Relaxed structures: Fm-3m NaBr(100) on P-421m BaS3(001)

5 cells of NaBr(100) on 2 of BaS3(001), with [031] along [110]; the film is strained by +4.3% and +4.3% in the plane and −1.6% along its normal. The learned potential PET-MAD placed the film on the substrate, for up to three pairs of terminations. DFT then relaxed up to 6 Å on each side of the interface, with the rest of the substrate held and the rest of the film rigid, and the same atoms of each slab alone.

The interface (20 Ba, 35 Br, 35 Na and 60 S atoms), relaxed in r2SCAN+rVV10:
150
Lattice="6.8689 6.8689 0 -6.8689 6.8689 0 0 0 53.76" pbc="T T F"
S -1.218 2.229 6.53
S 1.2 4.654 6.543
S -1.218 9.098 6.53
S 1.2 11.523 6.543
S -0.012 3.437 7.707
S -0.012 10.306 7.707
Ba -0.005 0.014 8.398
Ba -3.438 3.442 8.396
Ba 3.431 3.442 8.396
Ba -0.005 6.883 8.398
S -3.431 6.87 9.267
S 3.437 6.87 9.267
S -2.194 5.627 10.365
S 4.675 5.627 10.365
S -4.672 8.108 10.369
S 2.197 8.108 10.369
S -1.246 2.189 10.632
S 1.236 4.675 10.628
S -1.246 9.058 10.632
S 1.236 11.544 10.628
S -0.002 3.432 11.746
S -0.002 10.301 11.746
Ba 0 0 12.607
Ba -3.434 3.434 12.607
Ba 3.434 3.434 12.607
Ba 0 6.869 12.607
S -3.434 6.869 13.47
S 3.434 6.869 13.47
S -2.204 5.638 14.593
S 4.665 5.638 14.593
S -4.665 8.1 14.593
S 2.204 8.1 14.593
S -1.231 2.204 14.784
S 1.231 4.665 14.784
S -1.231 9.072 14.784
S 1.231 11.534 14.784
S 0 3.434 15.907
S 0 10.303 15.907
Ba 0 0 16.77
Ba -3.434 3.434 16.77
Ba 3.434 3.434 16.77
Ba 0 6.869 16.77
S -3.434 6.869 17.634
S 3.434 6.869 17.634
S -2.204 5.638 18.757
S 4.665 5.638 18.757
S -4.665 8.1 18.757
S 2.204 8.1 18.757
S -1.231 2.204 18.948
S 1.231 4.665 18.948
S -1.231 9.072 18.948
S 1.231 11.534 18.948
S 0 3.434 20.07
S 0 10.303 20.07
Ba 0 0 20.934
Ba -3.434 3.434 20.934
Ba 3.434 3.434 20.934
Ba 0 6.869 20.934
S -3.433 6.866 21.759
S 3.435 6.866 21.754
S -2.175 5.649 22.879
S 4.658 5.607 22.872
S -4.688 8.081 22.885
S 2.211 8.127 22.868
S -1.246 2.194 23.17
S 1.247 4.664 23.176
S -1.232 9.05 23.198
S 1.226 11.554 23.202
S 0 3.427 24.276
S -0.003 10.301 24.305
Ba -3.372 3.565 25.149
Ba 6.71 6.827 25.177
Ba 0.159 6.913 25.172
Ba -3.498 10.162 25.154
S 3.427 6.865 25.651
S -3.421 6.857 25.814
S 4.46 5.578 26.931
S -2.069 5.739 26.943
S 2.41 8.166 26.928
S -4.772 7.954 26.964
Br -0.619 1.514 29.503
Br 0.802 5.501 29.533
Na 3.535 6.923 29.513
Br 2.078 9.938 29.713
Br -1.848 10.854 29.736
Na 2.239 2.74 29.797
Na -2.034 4.312 29.788
Na -0.541 8.229 29.899
Na 0.815 12.586 29.876
Br -3.298 6.981 30.03
Br 3.54 6.958 32.525
Na -0.61 1.476 32.593
Na 0.82 5.564 32.599
Na 2.176 9.725 32.637
Na -1.953 11.067 32.644
Br 2.14 2.862 32.671
Br -1.93 4.182 32.669
Br -0.512 8.301 32.722
Br 0.743 12.492 32.709
Na -3.316 6.958 32.78
Br -0.578 1.464 35.574
Na 2.169 2.838 35.574
Na -1.952 4.212 35.574
Br 0.795 5.586 35.574
Br -3.326 6.96 35.574
Na 3.543 6.96 35.574
Na -0.578 8.333 35.574
Br 2.169 9.707 35.574
Br -1.952 11.081 35.574
Na 0.795 12.455 35.574
Na -0.578 1.464 38.473
Br 2.169 2.838 38.473
Br -1.952 4.212 38.473
Na 0.795 5.586 38.473
Na -3.326 6.96 38.473
Br 3.543 6.96 38.473
Br -0.578 8.333 38.473
Na 2.169 9.707 38.473
Na -1.952 11.081 38.473
Br 0.795 12.455 38.473
Br -0.578 1.464 41.372
Na 2.169 2.838 41.372
Na -1.952 4.212 41.372
Br 0.795 5.586 41.372
Br -3.326 6.96 41.372
Na 3.543 6.96 41.372
Na -0.578 8.333 41.372
Br 2.169 9.707 41.372
Br -1.952 11.081 41.372
Na 0.795 12.455 41.372
Na -0.567 1.471 44.299
Br 2.166 2.837 44.261
Br -1.956 4.21 44.261
Na 0.807 5.592 44.299
Na -3.315 6.966 44.299
Br 3.539 6.958 44.261
Br -0.582 8.332 44.261
Na 2.18 9.714 44.299
Na -1.941 11.087 44.299
Br 0.792 12.453 44.261
Na 2.171 2.839 47.118
Na -1.951 4.213 47.118
Na 3.545 6.96 47.118
Na -0.577 8.334 47.118
Na 0.797 12.455 47.118
Br -0.579 1.463 47.234
Br 0.795 5.584 47.234
Br -3.327 6.958 47.234
Br 2.169 9.705 47.234
Br -1.953 11.079 47.234

The strained slab of Fm-3m NaBr(100) alone (35 Br and 35 Na atoms), relaxed in r2SCAN+rVV10:
70
Lattice="6.8689 6.8689 0 -6.8689 6.8689 0 0 0 30.72" pbc="T T F"
Br -0.579 1.468 6.598
Br 0.795 5.59 6.598
Br -3.327 6.963 6.598
Br 2.168 9.711 6.598
Br -1.953 11.085 6.598
Na 2.169 2.842 6.714
Na -1.952 4.216 6.714
Na 3.543 6.963 6.714
Na -0.578 8.337 6.714
Na 0.796 12.458 6.714
Na -0.58 1.467 9.536
Na 0.794 5.589 9.536
Na -3.328 6.963 9.536
Na 2.168 9.71 9.536
Na -1.954 11.084 9.536
Br 2.167 2.842 9.573
Br -1.955 4.216 9.573
Br 3.541 6.964 9.573
Br -0.581 8.337 9.573
Br 0.793 12.459 9.573
Br -0.58 1.468 12.461
Na 2.167 2.842 12.461
Na -1.954 4.216 12.461
Br 0.794 5.59 12.461
Br -3.328 6.963 12.461
Na 3.541 6.963 12.461
Na -0.58 8.337 12.461
Br 2.167 9.711 12.461
Br -1.954 11.085 12.461
Na 0.794 12.458 12.461
Na -0.58 1.468 15.361
Br 2.167 2.842 15.361
Br -1.954 4.216 15.361
Na 0.794 5.59 15.361
Na -3.328 6.963 15.361
Br 3.541 6.963 15.361
Br -0.58 8.337 15.361
Na 2.167 9.711 15.361
Na -1.954 11.085 15.361
Br 0.794 12.458 15.361
Br -0.58 1.468 18.26
Na 2.167 2.842 18.26
Na -1.954 4.216 18.26
Br 0.794 5.59 18.26
Br -3.328 6.963 18.26
Na 3.541 6.963 18.26
Na -0.58 8.337 18.26
Br 2.167 9.711 18.26
Br -1.954 11.085 18.26
Na 0.794 12.458 18.26
Br 2.164 2.84 21.149
Br -1.957 4.214 21.149
Br 3.538 6.962 21.149
Br -0.584 8.335 21.149
Br 0.79 12.457 21.149
Na -0.569 1.475 21.187
Na 0.805 5.596 21.187
Na -3.316 6.97 21.187
Na 2.179 9.717 21.187
Na -1.943 11.091 21.187
Na 2.169 2.843 24.006
Na -1.952 4.217 24.006
Na 3.543 6.964 24.006
Na -0.578 8.338 24.006
Na 0.795 12.459 24.006
Br -0.581 1.466 24.122
Br 0.793 5.588 24.122
Br -3.328 6.962 24.122
Br 2.167 9.709 24.122
Br -1.954 11.083 24.122
